Relaxed structures from a DFT study of the gas-phase reaction Ru(C2H5)Cp(CO)2 + cyclo[NHSiH2NHSiH2] → Ru(cyclo[NSiH2NHSiH2])Cp(CO)2 + C2H6; second reactant: a molecular model of a silazane ring of two Si, surface modeled: silicon nitride

They can include metastable forms and fragments. Learned potentials proposed many of the starting structures.

A free molecule (7 C, 10 H, 2 N, 2 O, 1 Ru and 2 Si atoms, singlet), relaxed in ωB97X-D3(BJ):
24
pbc="F F F"
Ru 0.99 -0.131 0.384
C -0.315 -1.085 1.938
H -0.896 -0.533 2.674
C 1.042 -1.551 2.087
H 1.675 -1.412 2.963
C 1.401 -2.247 0.902
H 2.358 -2.732 0.711
C 0.271 -2.219 0.006
H 0.211 -2.681 -0.978
C -0.774 -1.515 0.664
H -1.743 -1.272 0.227
C 1.617 1.381 1.304
O 1.994 2.284 1.895
C 2.321 0.061 -0.927
O 3.135 0.145 -1.725
N -0.23 1.099 -0.733
Si -0.973 0.783 -2.244
H -0.289 1.282 -3.475
H -1.257 -0.665 -2.508
N -2.351 1.723 -1.741
H -3.01 2.266 -2.27
Si -1.568 2.038 -0.217
H -2.278 1.499 0.986
H -1.33 3.483 0.077
